Relaxed crystal structures

Mg6Pd (Cmcm), relaxed in r2SCAN:
{"group": "Cmcm", "cell": {"a": 8.432, "b": 7.347, "c": 9.292}, "sites": [["Mg", "8e", 0.1752, 0, 0], ["Mg", "8f", 0, 0.3373, 0.0872], ["Mg", "8g", 0.1828, 0.7084, 0.25], ["Pd", "4c", 0, 0.0321, 0.25]]}

La6Mg23 (Fm-3m), relaxed in r2SCAN:
{"group": "Fm-3m", "cell": {"a": 14.564}, "sites": [["La", "24e", 0.2061, 0, 0], ["Mg", "4b", 0.5, 0.5, 0.5], ["Mg", "24d", 0, 0.25, 0.25], ["Mg", "32f", 0.3781, 0.3781, 0.3781], ["Mg", "32f", 0.1726, 0.1726, 0.1726]]}

Mg2Zr (P-3m1), relaxed in r2SCAN:
{"group": "P-3m1", "cell": {"a": 3.211, "c": 15.457}, "sites": [["Zr", "2d", "1/3", "2/3", 0.0807], ["Mg", "2d", "1/3", "2/3", 0.7481], ["Mg", "2d", "1/3", "2/3", 0.4177]]}

ScMg3 (I-43m), relaxed in r2SCAN:
{"group": "I-43m", "cell": {"a": 9.048}, "sites": [["Sc", "8c", 0.1244, 0.1244, 0.1244], ["Mg", "24g", 0.3773, 0.3773, 0.1259]]}

ScMg3 (I-43m), relaxed in BEEF-vdW:
{"group": "I-43m", "cell": {"a": 9.096}, "sites": [["Sc", "8c", 0.1238, 0.1238, 0.1238], ["Mg", "24g", 0.3775, 0.3775, 0.1265]]}

ScMg7 (P-43m), relaxed in r2SCAN:
{"group": "P-43m", "cell": {"a": 9.001}, "sites": [["Sc", "4e", 0.1254, 0.1254, 0.1254], ["Mg", "4e", 0.6229, 0.6229, 0.6229], ["Mg", "12i", 0.3768, 0.3768, 0.1272], ["Mg", "12i", 0.8747, 0.8747, 0.6249]]}

ErMg8 (P3m1), relaxed in r2SCAN:
{"group": "P3m1", "cell": {"a": 9.751, "c": 10.372}, "sites": [["Er", "1a", 0, 0, 0.985], ["Er", "3d", 0.1112, 0.8888, 0.2503], ["Mg", "1b", "1/3", "2/3", 0.0086], ["Mg", "1c", "2/3", "1/3", -0.0086], ["Mg", "6e", 0.3363, -0.002, 0.9949], ["Mg", "3d", 0.4477, 0.5523, 0.2512], ["Mg", "3d", 0.7735, 0.2265, 0.2478], ["Mg", "1a", 0, 0, 0.5065], ["Mg", "1b", "1/3", "2/3", 0.491], ["Mg", "1c", "2/3", "1/3", 0.5076], ["Mg", "6e", 0.3377, 0.0046, 0.4995], ["Mg", "3d", 0.1159, 0.8841, 0.7405], ["Mg", "3d", 0.4435, 0.5565, 0.746], ["Mg", "3d", 0.7806, 0.2194, 0.7505]]}

Er6Mg23 (Fm-3m), relaxed in r2SCAN:
{"group": "Fm-3m", "cell": {"a": 14.119}, "sites": [["Er", "24e", 0.1912, 0, 0], ["Mg", "4b", 0.5, 0.5, 0.5], ["Mg", "24d", 0, 0.25, 0.25], ["Mg", "32f", 0.3802, 0.3802, 0.3802], ["Mg", "32f", 0.1689, 0.1689, 0.1689]]}

Er6Mg23H (Fm-3m), no spin, relaxed in r2SCAN:
{"group": "Fm-3m", "cell": {"a": 14.09}, "sites": [["Er", "24e", 0.187, 0, 0], ["Mg", "4b", 0.5, 0.5, 0.5], ["Mg", "24d", 0, 0.25, 0.25], ["Mg", "32f", 0.3802, 0.3802, 0.3802], ["Mg", "32f", 0.1683, 0.1683, 0.1683], ["H", "4a", 0, 0, 0]]}

Sc4Mg23 (F-43m), relaxed in r2SCAN:
{"group": "F-43m", "cell": {"a": 13.542}, "sites": [["Sc", "16e", 0.0828, 0.0828, 0.0828], ["Mg", "24g", 0.0856, 0.25, 0.25], ["Mg", "48h", 0.0829, 0.0829, 0.7494], ["Mg", "16e", 0.4151, 0.4151, 0.4151], ["Mg", "4d", 0.75, 0.75, 0.75]]}

LuMg7 (P-43m), relaxed in r2SCAN:
{"group": "P-43m", "cell": {"a": 9.094}, "sites": [["Lu", "4e", 0.1286, 0.1286, 0.1286], ["Mg", "4e", 0.6222, 0.6222, 0.6222], ["Mg", "12i", 0.3793, 0.3793, 0.1279], ["Mg", "12i", 0.8727, 0.8727, 0.6205]]}

ScMg5 (P3m1), relaxed in r2SCAN:
{"group": "P3m1", "cell": {"a": 6.423, "c": 15.452}, "sites": [["Sc", "1a", 0, 0, 0], ["Mg", "3d", 0.4968, 0.5032, -0.0019], ["Sc", "3d", 0.1641, 0.8359, 0.1669], ["Mg", "1c", "2/3", "1/3", 0.1635], ["Mg", "1a", 0, 0, 0.338], ["Mg", "3d", 0.5002, 0.4998, 0.3338], ["Mg", "3d", 0.1674, 0.8326, 0.5017], ["Mg", "1c", "2/3", "1/3", 0.5001], ["Mg", "1a", 0, 0, 0.6664], ["Mg", "3d", 0.5003, 0.4997, 0.6664], ["Mg", "3d", 0.1661, 0.8339, 0.8316], ["Mg", "1c", "2/3", "1/3", 0.834]]}

ScMg5 (Cmmm), relaxed in r2SCAN:
{"group": "Cmmm", "cell": {"a": 4.392, "b": 13.288, "c": 4.671}, "sites": [["Sc", "2a", 0, 0, 0], ["Mg", "2c", 0.5, 0, 0.5], ["Mg", "4i", 0, 0.3293, 0], ["Mg", "4j", 0, 0.164, 0.5]]}

ScMg5 (P-3m1), relaxed in r2SCAN:
{"group": "P-3m1", "cell": {"a": 4.996, "c": 6.309}, "sites": [["Sc", "1a", 0, 0, 0], ["Mg", "1b", 0, 0, 0.5], ["Mg", "2d", "1/3", "2/3", 0.1989], ["Mg", "2d", "1/3", "2/3", 0.71]]}
